Relaxed structures: amorphous Ge50Si11Se39

A learned potential made each cell by melting and quenching, and DFT then relaxed it at 0 K.

A cell of the glass, with its volume free (50 Ge, 39 Se and 11 Si atoms), relaxed in r2SCAN+rVV10:
100
Lattice="13.6661 0 0 0 13.6661 0 0 0 13.6661" pbc="T T T"
Si 0.102 10.795 0.094
Se 12.68 12.752 0.392
Se 4.841 1.877 0.616
Se 8.607 3.63 0.638
Ge 7.007 6.984 0.971
Ge 11.088 9.015 0.951
Ge 0.883 4.109 1.099
Ge 6.758 9.439 1.3
Ge 4.812 12.961 1.263
Ge 8.019 0.741 1.402
Ge 10.856 6.606 1.602
Ge 9.167 10.635 1.568
Se 12.202 3.021 1.717
Ge 2.805 0.862 1.838
Se 5.139 5.675 1.866
Se 13.266 9.504 1.899
Se 4.724 9.878 2.633
Se 8.61 6.761 2.784
Ge 7.657 4.304 2.868
Se 10.03 0.545 3.018
Se 6.584 12.89 2.963
Se 12.476 6.304 3.433
Ge 6.389 1.734 3.462
Si 11.969 4.133 3.703
Ge 9.797 11.861 3.893
Se 3.942 1.67 4.005
Si 4.928 6.435 4.024
Se 0.388 1.03 4.144
Se 9.734 4.056 4.419
Se 2.663 6.213 4.44
Si 5.085 8.681 4.535
Se 12.092 11.868 4.708
Ge 3.786 12.944 4.909
Ge 9.481 1.736 5.092
Si 13.056 2.707 5.264
Se 0.924 9.51 5.256
Se 10.629 8.486 5.37
Se 6.187 5.299 5.576
Se 7.218 1.717 5.745
Ge 2.936 8.345 5.668
Se 6.929 9.158 5.719
Se 8.519 12.03 5.94
Ge 1.585 13.609 6.071
Ge 3.531 4.146 6.191
Ge 11.354 1.687 6.686
Se 0.867 3.805 6.729
Si 11.805 12.991 6.757
Ge 9.73 6.949 7.006
Ge 7.165 7.114 7.045
Se 11.592 5.401 7.215
Ge 4.825 13.527 7.184
Si 11.284 9.553 7.274
Si 0.016 9.951 7.338
Si 10.17 11.6 7.498
Si 1.763 1.804 7.609
Ge 0.197 12.315 7.725
Se 4.016 2.084 8.044
Ge 3.036 7.621 8.013
Se 3.272 11.837 8.004
Se 7.168 3.86 8.371
Ge 11.119 3.415 8.495
Ge 3.39 5.242 8.512
Se 10.281 8.308 8.944
Ge 8.77 0.718 8.982
Se 1.024 8.577 9.035
Se 4.692 8.986 9.108
Ge 6.455 13.39 9.051
Se 7.116 11.06 9.209
Ge 5.658 5.37 9.49
Ge 6.77 7.599 9.605
Si 9.175 12.04 9.58
Ge 0.756 1.594 9.734
Ge 9.032 3.815 9.82
Ge 0.4 12.905 10.17
Ge 12.642 3.155 10.393
Ge 2.808 12.085 10.38
Ge 2.075 4.987 10.651
Ge 13.279 5.676 10.81
Ge 2.855 9.594 10.814
Ge 4.961 13.362 10.996
Se 8.832 1.858 11.227
Se 9.133 5.802 11.23
Ge 2.234 2.635 11.326
Ge 10.236 11.422 11.636
Ge 5.41 4.342 11.674
Ge 12.028 13.177 11.746
Se 13.397 9.679 11.817
Ge 4.515 1.979 11.878
Ge 11.026 9.023 12.067
Ge 11.334 1.943 12.161
Se 3.602 5.769 12.405
Se 5.692 9.827 12.75
Ge 7.458 5.18 12.883
Ge 6.165 12.26 12.889
Se 0.877 2.134 13.214
Se 13.552 5.893 13.311
Ge 3.207 8.975 13.392
Ge 8.716 12.405 13.415
Ge 11.222 4.609 13.592
Se 2.344 11.313 13.637

A cell of the glass, with its volume free (50 Ge, 39 Se and 11 Si atoms), relaxed in r2SCAN+rVV10:
100
Lattice="13.8043 0 0 0 13.8043 0 0 0 13.8043" pbc="T T T"
Se 9.266 9.954 0.232
Ge 2.485 10.545 0.203
Ge 5.673 13.456 0.222
Ge 13.103 9.11 0.343
Se 2.018 2.096 0.45
Ge 6.282 8.284 0.602
Ge 12.309 1.583 1.042
Si 0.617 0.368 1.066
Ge 4.291 6.944 1.242
Ge 4.438 11.555 1.243
Se 4.725 4.521 1.302
Ge 8.735 3.112 1.412
Ge 10.969 8.937 1.592
Se 10.799 13.379 1.557
Ge 7.788 6.72 1.715
Ge 10.821 4.498 1.849
Ge 1.058 9.661 1.983
Ge 6.889 4.533 2.315
Ge 10.109 6.788 2.415
Ge 5.925 9.937 2.386
Se 5.409 0.848 2.506
Ge 9.277 1.108 2.744
Ge 2.71 8.093 2.864
Ge 3.682 12.938 3.106
Ge 1.353 13.577 3.258
Ge 7.84 11.144 3.413
Ge 11.806 12.177 3.53
Ge 10.227 10.309 3.559
Si 0.356 11.413 3.566
Ge 7.394 13.628 3.58
Ge 11.729 3.944 4.121
Se 1.916 6.223 4.106
Ge 4.321 9.394 4.2
Ge 4.4 3.176 4.574
Ge 0.398 3.629 4.627
Se 6.74 3.965 4.594
Ge 10.886 6.289 4.689
Ge 10.354 1.968 4.799
Se 12.674 7.909 4.847
Ge 0.334 1.152 5.035
Ge 4.169 11.69 5.114
Ge 11.923 0.146 5.195
Ge 10.798 9.174 5.734
Se 7.65 10.386 5.705
Se 4.995 7.754 5.82
Se 0.479 10.809 5.811
Ge 6.986 0.491 5.912
Si 2.975 6.715 6.049
Se 4.829 1.385 6.241
Se 9.487 7.249 6.362
Ge 6.159 12.078 6.466
Ge 2.421 12.047 6.734
Si 8.947 1.706 6.761
Se 13.497 4.087 6.978
Se 3.612 4.68 6.956
Ge 1.202 0.343 7.213
Se 1.374 7.755 7.33
Ge 11.591 12.884 7.368
Se 8.179 3.729 7.553
Ge 10.886 10.504 7.811
Si 1.659 3.956 8.015
Ge 8.732 11.66 8.403
Se 10.057 0.701 8.459
Se 2.439 1.873 8.642
Si 5.479 11.605 8.717
Se 3.271 10.968 8.771
Se 13.428 13.386 8.838
Se 6.916 9.74 8.885
Si 2.12 7.208 9.387
Se 4.344 7.283 9.543
Se 7.898 6.278 9.591
Si 8.788 4.189 9.711
Se 6.065 13.512 9.805
Se 1.318 5.102 10.022
Ge 12.254 10.504 9.975
Se 11.075 4.188 10.07
Se 1.121 8.832 10.743
Se 11.267 8.199 10.824
Se 9.968 11.844 10.768
Se 7.623 2.889 11.235
Ge 7.205 9.123 11.206
Ge 4.379 5.539 11.39
Ge 1.526 2.17 11.45
Se 4.018 2.557 11.496
Se 2.068 13.326 11.575
Ge 6.697 6.708 11.71
Ge 9.559 9.635 11.712
Ge 7.443 12.966 11.839
Ge 3.337 9.072 12.082
Ge 13.294 7.357 12.238
Si 11.117 3.482 12.259
Se 11.889 1.352 12.397
Se 6.141 10.896 12.36
Si 8.903 3.69 12.934
Ge 3.69 0.796 13.005
Se 2.824 6.767 13.104
Se 8.636 6.046 13.182
Se 12.748 11.384 13.233
Si 1.033 12.345 13.445
Se 12.324 4.811 13.726

A cell of the glass, with its volume free (50 Ge, 39 Se and 11 Si atoms), relaxed in r2SCAN+rVV10:
100
Lattice="13.8214 0 0 0 13.8214 0 0 0 13.8214" pbc="T T T"
Se 7.723 8.281 0.043
Ge 0.754 2.482 0.108
Se 4.426 3.703 0.063
Se 3.99 9.294 0.102
Se 0.57 6.449 0.23
Ge 12.992 0.576 0.378
Ge 6.312 6.174 0.511
Ge 5.725 1.741 0.58
Ge 11.994 7.551 0.696
Se 6.723 11.811 0.782
Se 12.293 10.059 0.863
Ge 9.199 11.495 1.149
Ge 11.137 4.179 1.238
Ge 7.869 2.644 1.379
Ge 2.501 3.484 1.5
Ge 4.291 7.308 1.583
Ge 9.406 9.047 1.882
Ge 2.176 5.907 1.972
Se 3.496 12.579 1.968
Ge 7.853 4.993 2.219
Ge 10.057 6.137 2.295
Ge 4.694 0.77 2.635
Se 1.375 9.488 2.61
Ge 12.152 0.171 2.658
Ge 5.25 10.771 2.706
Ge 9.819 13.014 3.003
Ge 11.708 2.588 3.052
Ge 8.34 1.144 3.257
Se 3.1 2.308 3.432
Se 7.708 9.208 3.699
Se 4.648 7.959 3.906
Ge 2.062 11.639 3.88
Ge 11.784 6.888 4.108
Ge 0.33 13.547 4.135
Se 13.45 3.768 4.158
Se 1.501 6.248 4.245
Si 2.412 8.331 4.228
Se 6.98 5.293 4.44
Se 11.266 9.365 4.415
Ge 6.307 0.77 4.563
Ge 9.826 2.488 4.59
Ge 5.937 12.2 4.772
Ge 10.732 12.391 5.331
Ge 0.469 1.91 5.392
Si 9.211 9.278 5.391
Ge 4.37 4.189 5.496
Ge 8.827 4.372 5.753
Se 3.792 12.423 6.017
Ge 10.399 6.173 6.13
Se 13.505 12.542 6.273
Se 10.293 0.886 6.448
Se 1.96 9.053 6.391
Ge 5.847 2.304 6.483
Se 2.229 2.755 6.776
Si 6.722 11.301 6.804
Se 9.024 11.118 6.898
Se 8.805 7.744 6.978
Ge 12.723 0.88 7.065
Se 5.713 9.276 7.091
Si 3.69 10.361 7.084
Se 4.426 5.981 7.229
Ge 7.623 3.578 7.697
Se 13.369 4.626 7.796
Ge 11.504 6.054 8.337
Ge 4.927 0.999 8.37
Se 12.328 8.343 8.525
Ge 2.37 1.019 8.619
Si 5.956 5.142 8.646
Se 6.382 12.703 8.687
Se 3.076 10.736 9.254
Se 12.805 0.427 9.386
Ge 8.614 2.566 9.795
Si 0.519 4.548 9.876
Se 6.973 6.798 9.896
Ge 2.507 3.101 10.182
Si 5.011 11.494 10.228
Ge 6.185 1.937 10.284
Ge 11.18 1.806 10.529
Ge 4.899 4.012 10.492
Se 1.22 6.619 10.587
Si 13.219 8.009 10.567
Ge 10.739 5.499 10.726
Se 6.484 9.968 11.096
Ge 12.493 3.877 11.237
Se 0.467 9.836 11.382
Se 10.925 11.364 11.408
Ge 8.75 4.275 11.603
Se 8.089 13.283 11.562
Ge 6.517 5.405 11.84
Se 4.138 12.826 11.808
Se 11.317 7.592 11.893
Se 1.863 1.664 12
Ge 6.019 0.507 12.241
Si 12.782 10.976 12.672
Ge 10.956 0.946 12.866
Si 9.801 12.69 12.939
Se 0.434 12.65 13.139
Si 6.117 9.872 13.36
Ge 9.65 2.932 13.564
Ge 13.092 4.356 13.589

A cell of the glass, with its volume free (50 Ge, 39 Se and 11 Si atoms), relaxed in r2SCAN+rVV10:
100
Lattice="13.67 0 0 0 13.67 0 0 0 13.67" pbc="T T T"
Si 2.395 0.918 0.124
Se 0.872 2.567 0.255
Ge 0.037 11.347 0.546
Se 2.874 8.997 0.555
Ge 10.388 8.973 0.644
Se 4.53 1.375 0.797
Ge 5.222 12.746 0.828
Si 10.309 4.738 1.092
Se 0.051 6.558 1.096
Si 2.357 6.833 1.111
Se 8.171 3.964 1.358
Se 8.188 9.955 1.365
Si 1.706 12.806 1.529
Ge 12.26 9.919 1.923
Ge 8.366 1.58 1.984
Ge 10.137 6.935 1.988
Se 5.742 7.587 2.074
Ge 11.877 13.52 2.202
Se 3.582 11.789 2.513
Ge 11.911 3.59 2.628
Ge 0.774 2.954 2.727
Ge 6.92 13.246 2.683
Ge 8.01 7.897 2.753
Ge 0.427 0.444 3.015
Se 5.308 3.783 3.012
Ge 13.653 8.256 3.147
Ge 10.557 1.601 3.24
Ge 10.895 11.501 3.219
Se 2.652 6.343 3.322
Si 4.895 5.988 3.434
Ge 8.369 11.262 3.518
Si 11.613 7.083 3.841
Ge 4.758 13.457 4.047
Ge 3.275 1.765 4.63
Se 11.607 4.948 4.646
Se 8.141 8.635 5.034
Si 6.026 3.899 5.178
Se 8.269 3.622 5.311
Ge 0.115 13.395 5.29
Se 0.211 10.954 5.424
Ge 11.385 10.747 5.485
Ge 11.426 0.712 5.562
Se 5.563 6.142 5.592
Ge 10.478 8.329 5.571
Se 4.875 9.769 5.692
Si 5.067 12.016 5.972
Si 2.145 0.423 6.375
Se 1.112 7.775 6.355
Se 4.877 2.45 6.467
Se 0.216 3.477 6.545
Se 10.502 12.539 6.814
Se 7.09 12.642 6.799
Si 11.99 2.346 7.286
Ge 0.803 9.735 7.647
Ge 8.275 3.664 7.743
Se 3.515 12.65 7.657
Ge 10.089 7.292 7.844
Ge 1.296 1.889 8.03
Ge 5.352 9.404 8.067
Se 10.642 3.943 8.209
Ge 0.827 6.043 8.158
Ge 3.773 5.748 8.259
Se 9.285 9.735 8.4
Ge 7.994 6.042 8.567
Ge 12.164 9.754 8.59
Ge 7.101 11.079 8.649
Ge 3.063 10.3 8.669
Se 12.894 1.035 8.917
Ge 12.299 7.244 8.958
Ge 6.999 1.852 9.139
Ge 5.809 7.144 9.08
Se 9.19 0.536 9.8
Se 2.501 7.409 9.86
Ge 2.436 2.761 10.032
Se 4.408 4.041 9.978
Se 0.584 4.146 10.742
Ge 9.645 10.443 10.717
Se 1.133 12.824 10.653
Se 12.031 10.778 10.811
Ge 8.642 5.267 10.942
Ge 7.762 12.19 10.871
Se 4.986 13.617 10.917
Ge 2.471 10.895 11.04
Ge 11.64 6.86 11.294
Ge 2.757 0.728 11.432
Se 7.396 3.184 11.428
Ge 5.435 7.666 11.598
Ge 1.705 6.015 11.658
Si 9.175 1.704 11.803
Se 6.239 10.062 11.8
Se 11.263 2.57 12.009
Ge 9.801 8.369 12.022
Ge 4.534 11.661 12.278
Ge 10.683 4.858 12.364
Se 7.764 6.949 12.496
Ge 13.635 7.531 12.523
Ge 1.085 9.707 12.709
Se 3.318 5.375 13.316
Se 8.6 0.293 13.493
Se 12.093 12.998 13.544

A cell of the glass, with its volume free (50 Ge, 39 Se and 11 Si atoms), relaxed in r2SCAN+rVV10:
100
Lattice="13.7254 0 0 0 13.7254 0 0 0 13.7254" pbc="T T T"
Si 2.56 1.888 0.291
Si 7.597 12.729 0.405
Se 3.455 3.943 0.747
Ge 12.642 4.11 0.727
Se 5.376 12.374 0.725
Si 9.162 5.371 0.844
Se 9.898 7.531 0.836
Ge 12.651 1.668 0.873
Se 8.428 1.028 1.085
Se 6.938 4.907 1.224
Se 5.843 8.547 1.311
Se 8.655 10.958 1.298
Ge 0.272 5.868 1.859
Se 2.422 0.393 2.004
Ge 3.477 8.262 1.991
Ge 10.755 4.333 2.287
Se 2.668 10.535 2.27
Si 2.333 4.793 2.572
Ge 6.321 6.635 2.81
Ge 0.231 1.113 2.89
Se 11.869 9.861 2.898
Ge 6.815 10.314 2.94
Ge 10.563 7.912 3.255
Ge 6.442 2.498 3.497
Ge 12.122 5.995 3.483
Se 10.184 0.383 3.838
Ge 3.875 6.276 3.78
Ge 8.089 8.202 3.799
Ge 1.29 3.089 3.931
Ge 10.17 2.784 4.12
Ge 12.564 13.324 4.434
Si 2.416 10.371 4.487
Se 6.348 0.108 4.904
Se 8.12 3.531 4.998
Se 4.921 3.9 5.012
Ge 13.371 4.578 5.069
Se 1.039 8.678 5.074
Se 9.297 11.194 5.102
Ge 12.021 10.599 5.251
Se 1.564 12.338 5.281
Ge 3.131 2.388 5.601
Se 4.447 10.333 5.627
Ge 11.801 2.997 5.957
Ge 8.848 13.564 6.021
Ge 2.779 7.332 6.164
Se 7.708 7.928 6.229
Si 4.599 0.434 6.386
Se 13.056 1.036 6.379
Se 11.198 8.482 6.534
Si 9.246 9.536 6.707
Si 3.388 12.113 6.671
Ge 0.861 5.723 6.787
Ge 2.353 3.899 7.429
Ge 5.43 7.915 7.903
Ge 11.226 3.787 8.22
Se 9.046 4.748 8.251
Se 4.505 4.543 8.409
Se 12.868 5.639 8.55
Se 8.695 10.813 8.585
Ge 5.194 0.61 8.744
Ge 2.786 11.409 8.946
Se 7.392 1.501 9.012
Se 2.989 7.764 9.12
Se 11.304 13.581 9.103
Ge 6.399 10.055 9.23
Se 1.63 13.598 9.379
Ge 1.424 3.263 9.598
Se 12.503 10.375 9.554
Ge 5.033 12.074 9.808
Si 11.302 1.984 9.932
Ge 3.289 1.668 10.011
Se 10.532 7.638 10.049
Si 3.745 5.876 10.1
Ge 6.743 7.045 10.082
Ge 8.925 5.926 10.326
Ge 9.638 9.707 10.869
Ge 13.228 2.755 11.019
Ge 0.221 9.128 11.047
Ge 2.756 9.65 11.04
Ge 12.133 12.301 10.989
Si 7.689 1.24 11.249
Se 1.969 4.972 11.277
Ge 13.66 6.591 11.441
Se 7.09 9.109 11.397
Ge 0.701 13.118 11.587
Se 5.332 5.932 11.679
Ge 9.781 2.23 11.783
Se 8.098 12.656 11.822
Ge 12.176 4.73 12.115
Ge 4.441 12.596 12.216
Ge 4.033 1.227 12.269
Ge 9.713 4.629 12.281
Se 6.131 2.332 12.5
Ge 0.519 1.466 12.815
Se 2.235 11.664 12.757
Ge 10.548 11.971 12.948
Se 12.974 9.401 13.239
Se 2.86 7.867 13.384
Ge 10.57 0.733 13.61
Ge 0.555 7.407 13.695

A cell of the glass, with its volume free (50 Ge, 39 Se and 11 Si atoms), relaxed in r2SCAN+rVV10:
100
Lattice="13.6769 0 0 0 13.6769 0 0 0 13.6769" pbc="T T T"
Ge 7.187 0.905 0.346
Se 11.197 1.6 0.41
Ge 12.067 8.731 0.399
Se 2.967 4.307 0.507
Se 8.064 8.157 0.547
Ge 2.853 10.474 0.488
Si 0.796 3.523 0.611
Se 4.365 8.399 0.635
Si 6.271 9.721 0.725
Se 9.809 11.535 0.667
Se 0.847 1.273 0.839
Se 6.18 3.023 1.28
Ge 3.864 2.253 1.423
Si 9.931 9.397 1.425
Ge 0.579 9.36 1.602
Se 13.289 4.5 2.247
Si 7.285 13.12 2.338
Se 6.111 11.124 2.521
Se 12.884 11.163 2.514
Si 10.873 0.963 2.595
Ge 9.603 12.632 2.801
Ge 3.256 7.033 2.945
Se 2.701 12.34 2.993
Se 9.511 2.581 3.469
Se 7.526 6.005 3.531
Se 0.818 7.803 3.613
Se 9.504 9.033 3.629
Ge 2.812 2.32 3.686
Ge 6.48 3.237 3.862
Ge 6.134 0.715 3.976
Ge 0.39 2.974 3.973
Ge 0.52 12.479 3.971
Ge 12.792 0.847 4.077
Se 4.04 8.954 4.287
Se 4.177 4.113 4.438
Ge 3.83 0.202 4.451
Se 11.148 5.928 4.474
Ge 10.191 11.065 4.72
Ge 6.559 8.058 5.14
Si 8.975 5.725 5.208
Ge 1.955 9.039 5.504
Ge 9.318 1.782 5.764
Ge 7.376 0.277 5.992
Ge 0.814 11.177 5.999
Ge 8.246 11.684 6.201
Ge 11.557 0.823 6.301
Ge 0.899 3.484 6.339
Se 0.712 5.893 6.353
Se 6.169 10.468 6.517
Ge 12.066 6.459 6.621
Ge 12.08 10.893 6.579
Se 8.808 7.515 6.698
Si 8.918 3.916 6.75
Se 5.476 6.304 6.803
Se 3.648 0.281 6.9
Se 12.502 2.685 7.623
Ge 3.333 3.683 7.674
Ge 10.986 4.565 7.768
Ge 12.058 8.714 7.835
Ge 2.438 8.333 7.905
Ge 2.145 12.176 7.871
Ge 5.979 0.48 8.029
Ge 11.708 12.793 8.192
Ge 7.295 6.563 8.383
Se 9.174 11.883 8.389
Ge 3.64 6.225 8.557
Ge 7.57 4.086 8.735
Ge 5.483 2.812 8.796
Ge 5.862 10.551 8.946
Ge 0.546 0.078 8.969
Si 0.383 8.179 9.108
Ge 3.406 10.361 9.055
Se 1.98 2.252 9.266
Se 10.382 8.389 9.503
Se 0.132 5.96 9.652
Ge 7.044 12.67 9.777
Ge 6.582 8.314 9.963
Se 10.804 4.887 10.114
Si 9.031 3.588 10.587
Se 4.768 6.892 10.645
Ge 10.162 10.475 10.785
Se 9.492 1.348 10.93
Se 5.356 2.761 11.244
Ge 0.707 9.227 11.23
Ge 1.103 12.773 11.191
Ge 2.74 3.32 11.369
Ge 2.615 10.77 11.43
Ge 8.148 9.192 11.768
Ge 5.804 0.384 11.924
Si 13.473 6.07 11.945
Ge 12.305 10.204 12.104
Se 13.504 3.773 12.224
Ge 2.058 1.069 12.384
Se 6.446 10.859 12.464
Se 1.517 7.34 12.645
Se 12.938 12.427 12.683
Se 8.605 4.194 12.759
Si 9.154 1.978 13.136
Se 11.555 6.615 13.069
Se 3.968 0.205 13.636
